Relaxed surfaces of La4Pt6O19 (Pn-3)

Miller indices refer to the conventional cell with roughly a = 9.2 Å. A slab's termination, or an adsorbate's site, needn't be the most stable one. Unless it was free, the lattice is the bulk crystal's, which may come from another functional.

A (100) slab (16 La, 76 O and 24 Pt atoms, net moment 7.8 μB), relaxed in r2SCAN:
116
Lattice="9.214 0 0 0 9.214 0 0 0 34.7448" pbc="T T F"
O 2.272 5.355 7.876
O 2.335 8.466 7.876
La 3.726 0.442 9.024
La 0.881 4.165 9.024
O 0.359 6.655 9.012
O 4.248 7.166 9.012
Pt 2.304 6.911 9.053
O 6.911 6.911 9.295
O 2.304 2.304 10.141
O 5.522 2.298 10.251
O 8.299 2.309 10.251
O 8.449 4.918 10.468
O 2.376 5.452 10.52
O 2.231 8.369 10.52
O 5.372 8.903 10.468
Pt 6.94 0.858 10.561
Pt 6.881 3.749 10.561
Pt 8.37 6.854 10.592
Pt 5.451 6.967 10.592
O 5.33 4.966 10.852
O 8.491 8.855 10.852
La 1.033 1.032 11.64
La 3.574 3.575 11.64
Pt 2.304 6.911 11.99
O 6.911 6.911 12.028
O 0.354 6.822 12.129
O 4.253 6.999 12.129
O 6.687 0.701 12.47
O 7.134 3.906 12.47
O 2.569 5.314 13.133
O 2.038 8.507 13.133
O 8.852 1.894 13.474
O 4.969 2.713 13.474
O 2.304 2.304 13.607
Pt 6.911 2.304 13.588
La 5.491 5.511 13.681
La 8.33 8.31 13.681
O 6.814 0.879 15.05
O 7.007 3.728 15.05
O 6.911 6.911 15.045
O 0.74 0.304 15.147
O 3.881 0.385 15.085
Pt 0.845 2.238 15.057
Pt 3.762 2.369 15.057
O 0.726 4.222 15.085
O 3.867 4.303 15.147
Pt 2.294 5.433 15.092
O 0.87 6.918 15.072
O 3.737 6.903 15.072
Pt 2.313 8.388 15.092
La 8.341 5.604 16.375
La 5.48 8.217 16.375
O 2.304 2.304 16.485
Pt 6.911 2.304 16.512
O 4.938 2.308 16.628
O 8.883 2.3 16.628
O 2.033 5.343 17.047
O 2.574 8.478 17.047
O 6.64 0.736 17.698
O 7.181 3.871 17.698
O 0.331 6.915 18.116
O 4.276 6.907 18.116
Pt 2.304 6.911 18.233
O 6.911 6.911 18.259
La 3.734 0.997 18.37
La 0.873 3.61 18.37
O 5.347 4.911 19.598
O 8.474 8.91 19.598
Pt 6.901 0.826 19.652
O 2.304 2.304 19.7
O 5.477 2.311 19.672
O 8.344 2.296 19.672
Pt 6.92 3.781 19.652
O 8.488 4.992 19.66
O 2.207 5.486 19.695
Pt 5.452 6.845 19.687
Pt 8.369 6.976 19.687
O 2.4 8.335 19.695
O 5.333 8.829 19.66
La 0.884 0.904 21.064
La 3.723 3.703 21.064
O 6.911 6.911 21.138
Pt 2.304 6.911 21.157
O 4.245 6.502 21.27
O 0.362 7.32 21.27
O 7.176 0.707 21.612
O 6.645 3.9 21.612
O 2.08 5.308 22.275
O 2.527 8.513 22.275
O 4.961 2.215 22.616
O 8.86 2.392 22.616
O 2.304 2.304 22.717
Pt 6.911 2.304 22.754
La 5.64 5.639 23.105
La 8.181 8.182 23.105
O 0.723 0.359 23.893
O 3.884 4.248 23.893
O 6.983 0.845 24.224
Pt 3.763 2.247 24.153
Pt 0.844 2.36 24.153
O 6.838 3.762 24.224
Pt 2.333 5.465 24.184
Pt 2.274 8.356 24.184
O 3.842 0.311 24.276
O 0.765 4.296 24.276
O 0.915 6.905 24.493
O 3.692 6.916 24.493
O 6.911 6.911 24.604
O 2.304 2.304 25.449
O 4.966 2.048 25.733
Pt 6.911 2.304 25.692
O 8.855 2.559 25.733
La 8.333 5.049 25.721
La 5.488 8.772 25.721
O 6.879 0.748 26.868
O 6.942 3.859 26.868

A (110) slab (16 La, 76 O and 24 Pt atoms, net moment 11.7 μB), relaxed in r2SCAN with the first 40 atoms held:
116
Lattice="9.214 0 0 0 13.0306 0 0 0 28.5464" pbc="T T F"
O 2.204 2.503 12.137
O 7.01 9.019 12.137
O 0.864 0 12.413
O 3.743 0 12.413
O 6.911 0 12.413
La 8.27 1.922 12.413
La 0.944 4.593 12.413
O 2.304 6.515 12.413
O 5.471 6.515 12.413
O 8.35 6.515 12.413
La 0.944 8.438 12.413
La 8.27 11.108 12.413
O 7.01 4.012 12.689
O 2.204 10.527 12.689
Pt 2.304 1.034 13.447
Pt 6.911 7.549 13.447
O 0.728 1.938 14.211
O 8.486 8.453 14.211
La 5.551 0 14.335
La 3.663 6.515 14.335
O 3.879 1.798 14.351
O 5.335 8.313 14.351
O 8.876 4.301 14.487
O 0.338 10.817 14.487
Pt 6.911 4.292 14.637
O 4.945 4.442 14.627
Pt 2.304 10.807 14.637
O 4.269 10.957 14.627
O 6.911 2.24 14.653
O 2.304 4.275 14.653
O 2.304 8.755 14.653
O 6.911 10.791 14.653
O 6.811 6.24 14.916
O 2.403 12.755 14.916
Pt 0.841 3.258 15.671
Pt 3.766 3.258 15.671
Pt 5.448 9.773 15.671
Pt 8.373 9.773 15.671
O 6.811 0.276 16.425
O 2.403 6.791 16.425
La 6.036 6.479 7.837
La 3.178 12.994 7.837
O 0.25 4.23 7.936
O 8.964 10.745 7.936
O 6.764 4.034 8.023
O 2.45 10.549 8.023
O 4.115 4.426 8.053
O 5.099 10.942 8.053
O 4.873 1.343 8.215
O 2.216 2.317 8.202
Pt 2.133 4.401 8.213
O 4.341 7.858 8.215
O 6.998 8.832 8.202
Pt 7.081 10.916 8.213
O 2.132 6.259 8.397
O 7.082 12.774 8.397
Pt 5.282 3.188 9.135
Pt 8.255 3.308 9.127
Pt 3.932 9.704 9.135
Pt 0.959 9.824 9.127
O 2.307 0.324 9.915
O 6.907 6.839 9.915
Pt 2.248 2.262 10.195
O 6.818 2.277 10.161
O 2.244 4.285 10.168
O 5.391 4.876 10.202
O 2.396 8.792 10.161
Pt 6.966 8.777 10.195
O 6.97 10.801 10.168
O 3.823 11.392 10.202
La 5.575 0.138 10.286
O 0.268 2.257 10.301
La 3.639 6.653 10.286
O 8.946 8.772 10.301
O 4.164 2.27 10.434
O 5.05 8.785 10.434
O 8.464 4.59 10.575
O 0.75 11.105 10.575
Pt 6.898 5.488 11.359
Pt 2.316 12.003 11.359
O 2.313 2.26 16.65
O 6.901 8.776 16.65
O 4.885 1.991 16.654
Pt 6.812 2.253 16.701
O 6.824 4.285 16.658
O 4.329 8.507 16.654
Pt 2.402 8.768 16.701
O 2.39 10.8 16.658
O 0.653 4.744 16.893
O 8.561 11.259 16.893
O 8.808 2.365 16.98
O 0.406 8.88 16.98
O 3.755 4.623 17.1
O 5.459 11.138 17.1
La 5.395 6.33 17.226
La 3.819 12.845 17.226
Pt 2.132 5.43 17.929
Pt 7.082 11.945 17.929
O 6.454 2.721 18.642
O 2.76 9.237 18.642
La 8.319 4.458 18.747
La 0.895 10.973 18.747
La 1.196 1.799 18.843
O 6.879 6.303 18.843
La 8.018 8.314 18.843
O 2.335 12.819 18.843
O 3.395 6.489 19.017
O 5.819 13.004 19.017
O 0.7 6.39 19.094
O 8.514 12.906 19.094
O 1.685 3.973 19.161
O 7.529 10.488 19.161
Pt 7.185 1.265 19.622
Pt 2.029 7.78 19.622
O 8.584 2.51 20.162
O 0.63 9.025 20.162

A (111) slab (16 La, 76 O and 24 Pt atoms, net moment 19.8 μB), relaxed in r2SCAN:
116
Lattice="13.0306 0 0 6.5153 11.2849 0 0 0 25.3079" pbc="T T F"
O 13.106 2.638 7.897
O 8.762 9.901 7.897
O 17.224 10.031 7.897
La 0 0 7.959
Pt 14.302 4.229 8.217
Pt 9.542 8.069 8.217
Pt 15.248 10.271 8.217
O 4.473 0.46 8.469
O 10.396 3.644 8.469
O 4.677 7.181 8.469
O 8.895 0.842 8.558
O 2.797 3.16 8.558
O 7.853 7.282 8.558
O 15.449 5.711 8.653
O 10.252 6.335 8.653
O 13.391 10.524 8.653
O 6.515 3.762 8.845
O 12.76 5.012 9.178
O 15.341 8.544 9.178
O 10.991 9.014 9.178
Pt 11.959 3.139 9.442
Pt 17.363 8.788 9.442
Pt 9.769 10.643 9.442
O 1.784 0.71 9.45
O 11.523 1.19 9.45
La 6.547 1.56 9.475
La 4.593 4.835 9.475
La 8.406 4.89 9.475
O 6.238 9.384 9.45
Pt 9.803 0.76 10.383
Pt 2.272 2.415 10.383
Pt 7.471 8.11 10.383
O 4.293 2.336 10.466
O 8.861 2.55 10.466
O 6.392 6.399 10.466
O 13.355 2.465 10.68
O 8.488 9.772 10.68
O 17.249 10.333 10.68
La 11.2 6.243 10.775
La 15.055 6.578 10.775
La 12.837 9.749 10.775
O 11.124 3.917 11.085
O 17.107 7.675 11.085
O 10.861 10.978 11.085
O 8.157 0.036 11.251
O 2.468 4.203 11.251
O 8.921 7.046 11.251
La 0 0 11.378
O 13.031 7.523 11.531
O 6.198 1.431 11.91
O 8.692 4.652 11.91
O 4.656 5.201 11.91
O 10.718 1.22 12.137
O 2.213 1.393 12.137
O 6.615 8.672 12.137
Pt 4.282 1.322 12.21
Pt 9.745 3.047 12.21
Pt 5.519 6.916 12.21
Pt 7.511 0.608 13.098
Pt 3.286 4.476 13.098
Pt 8.749 6.201 13.098
O 10.818 6.13 13.171
O 15.344 6.303 13.171
O 12.931 10.136 13.171
O 8.375 2.322 13.398
O 4.339 2.871 13.398
O 6.832 6.092 13.398
O 0 0 13.777
La 13.031 7.523 13.929
O 4.109 0.477 14.057
O 10.563 3.32 14.057
O 4.874 7.487 14.057
O 14.937 3.606 14.223
O 8.685 7.831 14.223
O 15.47 11.133 14.223
La 11.006 0.945 14.533
La 1.831 1.281 14.533
La 6.709 9.059 14.533
O 12.707 5.058 14.628
O 15.328 8.475 14.628
O 11.057 9.037 14.628
O 6.639 1.124 14.842
O 4.169 4.973 14.842
O 8.738 5.187 14.842
Pt 10.759 5.108 14.925
Pt 16.258 6.763 14.925
Pt 12.075 10.698 14.925
La 4.624 2.633 15.833
La 8.438 2.688 15.833
La 6.484 5.963 15.833
Pt 14.102 4.385 15.866
O 14.538 6.333 15.858
O 11.246 6.813 15.858
Pt 9.777 8.165 15.866
O 13.308 9.424 15.858
Pt 15.213 10.02 15.866
O 13.302 2.511 16.13
O 8.555 9.794 16.13
O 17.236 10.264 16.13
O 6.515 3.762 16.463
O 5.177 0.241 16.749
O 2.779 1.188 16.655
O 10.613 1.813 16.655
O 10.233 4.363 16.749
O 4.135 6.681 16.749
O 6.155 8.284 16.655
O 8.354 0.342 16.839
O 2.635 3.879 16.839
O 8.558 7.063 16.839
Pt 11.759 3.294 17.09
Pt 17.329 8.537 17.09
Pt 10.003 10.739 17.09
La 13.031 7.523 17.349
O 12.955 4.885 17.411
O 15.353 8.777 17.411
O 10.784 8.907 17.411
